Relaxed structures from a DFT study of an ordered monolayer of the phosphonic acid C12H27O3P (R-PO(OH)2 → RPO3H* + ½ H2, R = dodecyl) on bare Cu(100)

They can include metastable forms, forms that only their symmetry keeps from distorting, and reference structures, such as a clean host or a free molecule. Many lattices were held, and may come from another functional. Learned potentials proposed many of the starting structures, and made any amorphous part.

A slab (12 C, 16 Cu, 26 H, 3 O and 1 P atoms), relaxed in rev-vdW-DF2 with the first 8 atoms held:
58
Lattice="2.5175 5.035 0 -5.035 0 0 0 0 42" pbc="T T F"
Cu -3.776 1.259 1
Cu -1.259 1.259 1
Cu -1.259 3.776 1
Cu 1.259 3.776 1
Cu -2.518 0 2.78
Cu 0 0 2.78
Cu -2.518 2.518 2.78
Cu 0 2.518 2.78
Cu -1.238 1.255 4.648
Cu -1.251 3.777 4.635
Cu -3.8 1.262 4.657
Cu 1.247 3.778 4.653
Cu -2.49 0.047 6.408
Cu -2.551 2.507 6.379
Cu -0.02 2.51 6.532
Cu -2.487 5.008 6.488
O -0.503 2.63 8.498
O -2.35 4.479 8.475
O -2.451 0.078 8.815
H 1.036 4.832 8.85
P -1.03 3.945 9.057
H -3.127 2.73 10.569
C -1.266 3.831 10.843
H -1.788 1.744 11.144
H -1.629 4.825 11.157
C -2.261 2.737 11.259
H -0.283 3.677 11.324
H 0.5 1.738 12.482
C -2.747 2.944 12.695
H 1.781 3.928 12.762
H -3.169 0.881 13.209
C -3.696 1.856 13.197
H -1.876 3.012 13.377
H -0.998 0.928 14.381
C 0.778 2.15 14.588
H 0.249 3.125 14.568
C -0.173 1.072 15.107
H -4.676 0.1 15.152
H -3.421 2.279 15.303
H -2.533 0.169 16.285
H -1.291 2.366 16.433
C -0.758 1.395 16.481
C -1.709 0.321 17.009
H 1.343 4.386 17.063
H 0.066 1.542 17.206
H -1.546 4.455 18.214
H -2.833 1.62 18.325
C -2.292 0.654 18.382
C -0.711 4.612 18.926
H -0.173 3.645 18.973
H -1.464 0.817 19.1
H -3.059 3.685 20.16
H -4.337 0.87 20.259
C -1.279 4.94 20.308
C -2.208 3.851 20.842
H -1.675 2.891 20.941
H -2.96 0.062 21.015
H -2.617 4.111 21.831
